Relaxed structures: P4/mmm TiAlN2(001) [rock salt (100)] on Pm-3m KZnF3(100)

2 cells of TiAlN2(001) on 1 of KZnF3(100), with [1-10] along [010]; the film is strained by −2.4% and −2.4% in the plane and +2.2% along its normal. The learned potential PET-MAD placed the film on the substrate, for up to three pairs of terminations. DFT then relaxed up to 6 Å on each side of the interface, with the rest of the substrate held and the rest of the film rigid, and the same atoms of each slab alone.

The interface (6 Al, 15 F, 5 K, 12 N, 6 Ti and 5 Zn atoms), relaxed in r2SCAN+rVV10:
49
Lattice="4.0344 0 0 0 4.0344 0 0 0 44.8" pbc="T T F"
F 2.012 2.016 6.962
K 4.032 4.032 7.13
F 2.014 0 8.998
Zn 2.014 2.017 8.955
F 4.032 2.014 8.998
F 2.016 2.016 10.985
K 4.033 4.03 11.021
F 2.017 0 13
F 0 2.017 13
Zn 2.017 2.017 13
K 0 0 15.018
F 2.017 2.017 15.018
F 2.017 0 17.035
F 0 2.017 17.035
Zn 2.017 2.017 17.035
K 0 0 19.052
F 2.017 2.017 19.052
F 2.019 0.004 21.107
F 0.002 2.022 21.107
Zn 2.019 2.021 21.066
K 0.003 0.008 23.093
F 2.02 2.025 23.118
F 2.022 0.011 25.138
F 0.004 2.029 25.138
Zn 2.022 2.028 25.09
N 2.022 2.029 27.124
N 0.004 0.011 27.242
Al 2.022 0.011 27.212
Al 0.005 2.029 27.212
Ti 0.005 0.012 29.357
N 2.022 0.012 29.366
N 0.005 2.029 29.366
Ti 2.022 2.029 29.39
N 0.005 0.012 31.531
Al 2.022 0.012 31.499
Al 0.005 2.029 31.499
N 2.022 2.029 31.529
Ti 0.005 0.012 33.664
N 2.022 0.012 33.664
N 0.005 2.029 33.664
Ti 2.022 2.029 33.664
N 0.004 0.013 35.778
Al 2.022 0.013 35.776
Al 0.005 2.03 35.776
N 2.021 2.03 35.778
Ti 0.003 0.011 37.818
Ti 2.021 2.028 37.818
N 2.021 0.012 37.889
N 0.004 2.029 37.889

The strained slab of P4/mmm TiAlN2(001) [rock salt (100)] alone (6 Al, 12 N and 6 Ti atoms), relaxed in r2SCAN+rVV10:
24
Lattice="4.0344 0 0 0 4.0344 0 0 0 24" pbc="T T F"
N 0.008 0.017 6.607
N 2.026 2.034 6.607
Al 2.025 0.017 6.706
Al 0.008 2.034 6.706
Ti 0.008 0.017 8.811
N 2.025 0.017 8.813
N 0.008 2.034 8.813
Ti 2.025 2.034 8.811
Al 2.025 0.017 10.941
Al 0.008 2.034 10.941
N 0.008 0.017 10.972
N 2.026 2.034 10.972
Ti 0.008 0.017 13.107
N 2.026 0.017 13.107
N 0.008 2.034 13.107
Ti 2.026 2.034 13.107
N 0.007 0.018 15.221
Al 2.026 0.018 15.219
Al 0.008 2.035 15.219
N 2.025 2.035 15.221
Ti 0.007 0.016 17.261
N 2.025 0.017 17.332
N 0.008 2.034 17.332
Ti 2.024 2.033 17.261

The interface (6 Al, 15 F, 5 K, 12 N, 6 Ti and 5 Zn atoms), relaxed in r2SCAN+rVV10:
49
Lattice="4.0344 0 0 0 4.0344 0 0 0 44.8" pbc="T T F"
F 2.012 2.016 6.862
K 4.032 4.032 7.03
F 2.014 0 8.898
Zn 2.014 2.017 8.855
F 4.032 2.014 8.898
F 2.016 2.016 10.884
K 4.033 4.03 10.92
F 2.017 0 12.9
F 0 2.017 12.9
Zn 2.017 2.017 12.9
K 0 0 14.917
F 2.017 2.017 14.917
F 2.017 0 16.935
F 0 2.017 16.935
Zn 2.017 2.017 16.935
K 0 0 18.952
F 2.017 2.017 18.952
F 2.02 0.002 20.975
F 0.003 2.019 20.975
Zn 2.02 2.019 20.972
K 0.005 0.004 22.991
F 2.022 2.021 22.994
F 2.024 0.006 24.96
F 0.006 2.023 24.96
Zn 2.023 2.023 25.005
N 2.025 2.024 27.097
Ti 2.025 0.007 27.237
Ti 0.007 2.024 27.237
N 0.008 0.007 27.335
Al 0.008 0.007 29.335
N 2.025 0.007 29.364
N 0.008 2.024 29.364
Al 2.025 2.024 29.383
N 0.008 0.007 31.513
Ti 2.025 0.007 31.511
Ti 0.008 2.024 31.511
N 2.025 2.024 31.512
Al 0.008 0.007 33.655
N 2.025 0.007 33.655
N 0.008 2.025 33.655
Al 2.025 2.025 33.655
N 0.009 0.006 35.777
Ti 2.026 0.006 35.779
Ti 0.009 2.023 35.779
N 2.026 2.023 35.777
Al 0.007 0.009 37.895
Al 2.025 2.026 37.895
N 2.022 0.007 37.98
N 0.004 2.024 37.98

The strained slab of P4/mmm TiAlN2(001) [rock salt (100)] alone (6 Al, 12 N and 6 Ti atoms), relaxed in r2SCAN+rVV10:
24
Lattice="4.0344 0 0 0 4.0344 0 0 0 24" pbc="T T F"
N 0.012 0.012 6.605
N 2.029 2.029 6.605
Ti 2.029 0.012 6.66
Ti 0.012 2.029 6.66
Al 0.012 0.012 8.726
N 2.029 0.012 8.732
N 0.012 2.029 8.732
Al 2.029 2.029 8.726
N 0.012 0.012 10.872
Ti 2.03 0.012 10.87
Ti 0.012 2.029 10.87
N 2.03 2.029 10.872
Al 0.013 0.012 13.011
N 2.03 0.012 13.011
N 0.013 2.029 13.011
Al 2.03 2.029 13.011
N 0.013 0.011 15.133
Ti 2.03 0.01 15.134
Ti 0.013 2.027 15.134
N 2.03 2.028 15.133
Al 0.012 0.014 17.251
N 2.026 0.011 17.336
N 0.009 2.029 17.336
Al 2.029 2.031 17.251

The interface (6 Al, 15 F, 5 K, 12 N, 6 Ti and 5 Zn atoms), relaxed in r2SCAN+rVV10:
49
Lattice="4.0344 0 0 0 4.0344 0 0 0 44.8" pbc="T T F"
Zn 2.01 2.018 6.824
F 4.028 2.02 6.759
F 2.008 4.033 6.756
K 4.029 4.034 8.743
F 2.013 2.017 8.811
F 2.013 0.002 10.823
Zn 2.013 2.019 10.826
F 4.03 2.017 10.821
K 0 0 12.836
F 2.017 2.017 12.836
F 2.017 0 14.853
F 0 2.017 14.853
Zn 2.017 2.017 14.853
K 0 0 16.871
F 2.017 2.017 16.871
F 2.017 0 18.888
F 0 2.017 18.888
Zn 2.017 2.017 18.888
K 0 4.034 20.831
F 2.017 2.016 20.928
Zn 2.018 2.016 22.939
F 0 2.016 22.984
F 2.017 4.033 22.985
K 0 4.034 24.721
F 2.018 2.012 25.155
Al 2.019 2.011 27.048
N 0.002 2.01 27.346
N 2.018 4.028 27.346
Al 0.001 4.027 27.626
Ti 0.001 2.01 29.579
N 0.001 4.027 29.587
Ti 2.019 4.027 29.579
N 2.019 2.01 29.684
Al 2.019 2.01 31.712
Al 0.001 4.027 31.724
N 0.002 2.01 31.763
N 2.018 4.027 31.763
Ti 0.002 2.01 33.893
N 2.019 2.01 33.893
N 0.002 4.027 33.893
Ti 2.019 4.027 33.893
N 0.001 2.011 36.006
Al 2.019 2.011 36.005
Al 0.002 4.029 36.005
N 2.018 4.028 36.006
Ti 0 2.009 38.046
Ti 2.017 4.027 38.046
N 2.018 2.01 38.118
N 0.001 4.027 38.118
